Relaxed structures: P63/mmc C(0001) on Fm-3m CaSe(100)

10 cells of C(0001) on 3 of CaSe(100), with [1-100] along [011]; the film is strained by +2.3% and −1.6% in the plane and +0.2% along its normal. The learned potential PET-MAD placed the film on the substrate, for up to three pairs of terminations. DFT then relaxed up to 6 Å on each side of the interface, with the rest of the substrate held and the rest of the film rigid, and the same atoms of each slab alone.

The interface (C80Ca21Se21), relaxed in r2SCAN+rVV10:
122
Lattice="4.1864 0 0 0 12.5591 0 0 0 46.08" pbc="T T F"
Se 2.094 2.092 7.095
Se 2.094 6.279 7.095
Se 2.094 10.465 7.095
Ca 0.001 -0.001 7.207
Ca 0.001 4.185 7.207
Ca 0.001 8.372 7.207
Se 4.185 -0.001 10.102
Ca 2.094 2.093 10.061
Se 4.185 4.186 10.102
Ca 2.094 6.279 10.061
Se 4.185 8.372 10.102
Ca 2.094 10.466 10.061
Ca 0 0 13.04
Se 2.093 2.093 13.04
Ca 0 4.186 13.04
Se 2.093 6.279 13.04
Ca 0 8.373 13.04
Se 2.093 10.466 13.04
Se 0 0 16
Ca 2.093 2.093 16
Se 0 4.186 16
Ca 2.093 6.279 16
Se 0 8.373 16
Ca 2.093 10.466 16
Ca 0 0 18.96
Se 2.093 2.093 18.96
Ca 0 4.186 18.96
Se 2.093 6.279 18.96
Ca 0 8.373 18.96
Se 2.093 10.466 18.96
Se 4.185 0 21.912
Ca 2.092 2.093 21.943
Se 4.185 4.186 21.913
Ca 2.092 6.279 21.943
Se 4.185 8.372 21.913
Ca 2.092 10.466 21.943
Ca 4.184 0 24.81
Ca 4.184 4.186 24.813
Ca 4.184 8.373 24.811
Se 2.091 2.093 24.927
Se 2.091 6.279 24.928
Se 2.091 10.466 24.925
C 3.569 0.36 28.547
C 0.786 0.359 28.559
C 1.479 1.615 28.566
C 2.879 1.618 28.565
C 0.787 2.872 28.558
C 3.57 2.875 28.557
C 1.475 4.13 28.556
C 2.876 4.13 28.557
C 0.785 5.386 28.557
C 3.57 5.384 28.56
C 1.479 6.639 28.555
C 2.878 6.639 28.562
C 0.789 7.895 28.558
C 3.573 7.894 28.557
C 1.478 9.153 28.557
C 2.882 9.152 28.556
C 0.785 10.411 28.56
C 3.571 10.41 28.556
C 1.48 11.665 28.563
C 2.879 11.664 28.56
C 0.914 0.347 31.938
C 2.315 0.348 31.94
C 0.225 1.605 31.94
C 3.008 1.604 31.938
C 0.917 2.861 31.942
C 2.317 2.86 31.941
C 0.223 4.116 31.948
C 3.008 4.117 31.937
C 0.915 5.371 31.943
C 2.316 5.373 31.942
C 0.224 6.627 31.938
C 3.009 6.628 31.945
C 0.916 7.883 31.941
C 2.317 7.884 31.941
C 0.225 9.14 31.944
C 3.009 9.14 31.938
C 0.918 10.396 31.945
C 2.319 10.397 31.937
C 0.223 11.65 31.941
C 3.009 11.653 31.939
C 0.693 0.344 35.304
C 3.477 0.344 35.304
C 1.384 1.6 35.304
C 2.786 1.6 35.304
C 0.693 2.856 35.304
C 3.477 2.856 35.304
C 1.384 4.112 35.304
C 2.786 4.112 35.304
C 0.693 5.367 35.304
C 3.477 5.368 35.304
C 1.384 6.623 35.304
C 2.786 6.623 35.304
C 0.693 7.879 35.304
C 3.477 7.879 35.304
C 1.384 9.135 35.304
C 2.786 9.135 35.304
C 0.693 10.391 35.304
C 3.477 10.391 35.304
C 1.384 11.647 35.304
C 2.786 11.647 35.304
C 0.73 0.333 38.821
C 2.132 0.333 38.821
C 0.039 1.589 38.821
C 2.823 1.589 38.821
C 0.73 2.845 38.821
C 2.132 2.845 38.821
C 0.039 4.101 38.821
C 2.823 4.101 38.821
C 0.73 5.357 38.821
C 2.132 5.357 38.821
C 0.039 6.613 38.821
C 2.823 6.613 38.821
C 0.73 7.869 38.821
C 2.132 7.869 38.821
C 0.039 9.125 38.821
C 2.823 9.125 38.821
C 0.73 10.381 38.821
C 2.132 10.381 38.821
C 0.039 11.636 38.821
C 2.823 11.637 38.821

The strained slab of P63/mmc C(0001) alone (C80), relaxed in r2SCAN+rVV10:
80
Lattice="4.1864 0 0 0 12.5591 0 0 0 24" pbc="T T F"
C 0.823 0.328 6.746
C 3.607 0.328 6.746
C 1.514 1.584 6.746
C 2.916 1.583 6.746
C 0.823 2.84 6.746
C 3.607 2.84 6.746
C 1.514 4.096 6.746
C 2.916 4.096 6.746
C 0.823 5.351 6.746
C 3.607 5.351 6.746
C 1.514 6.607 6.746
C 2.916 6.607 6.746
C 0.823 7.863 6.746
C 3.607 7.863 6.746
C 1.514 9.119 6.746
C 2.916 9.119 6.746
C 0.823 10.375 6.746
C 3.607 10.375 6.746
C 1.514 11.631 6.746
C 2.916 11.631 6.746
C 0.908 0.346 10.262
C 2.31 0.346 10.262
C 0.217 1.602 10.263
C 3.001 1.602 10.263
C 0.908 2.858 10.263
C 2.31 2.858 10.262
C 0.217 4.114 10.263
C 3.001 4.114 10.263
C 0.908 5.37 10.263
C 2.31 5.37 10.262
C 0.217 6.626 10.262
C 3.001 6.626 10.263
C 0.908 7.882 10.263
C 2.31 7.882 10.263
C 0.217 9.138 10.262
C 3.001 9.138 10.262
C 0.908 10.393 10.263
C 2.31 10.393 10.262
C 0.217 11.649 10.263
C 3.001 11.649 10.263
C 0.883 0.35 13.738
C 3.667 0.35 13.738
C 1.574 1.606 13.738
C 2.976 1.606 13.738
C 0.883 2.861 13.738
C 3.667 2.862 13.738
C 1.574 4.117 13.738
C 2.976 4.117 13.738
C 0.883 5.373 13.738
C 3.667 5.373 13.738
C 1.574 6.629 13.738
C 2.976 6.629 13.738
C 0.883 7.885 13.738
C 3.667 7.885 13.738
C 1.574 9.141 13.738
C 2.976 9.141 13.738
C 0.883 10.397 13.738
C 3.667 10.397 13.738
C 1.574 11.653 13.738
C 2.976 11.653 13.738
C 0.92 0.339 17.254
C 2.322 0.339 17.254
C 0.229 1.595 17.254
C 3.013 1.595 17.254
C 0.92 2.851 17.254
C 2.322 2.851 17.254
C 0.229 4.107 17.254
C 3.013 4.107 17.254
C 0.92 5.363 17.254
C 2.322 5.363 17.254
C 0.229 6.619 17.254
C 3.013 6.619 17.254
C 0.92 7.875 17.254
C 2.322 7.875 17.254
C 0.229 9.13 17.254
C 3.013 9.131 17.254
C 0.92 10.386 17.254
C 2.322 10.386 17.254
C 0.229 11.642 17.254
C 3.013 11.642 17.254
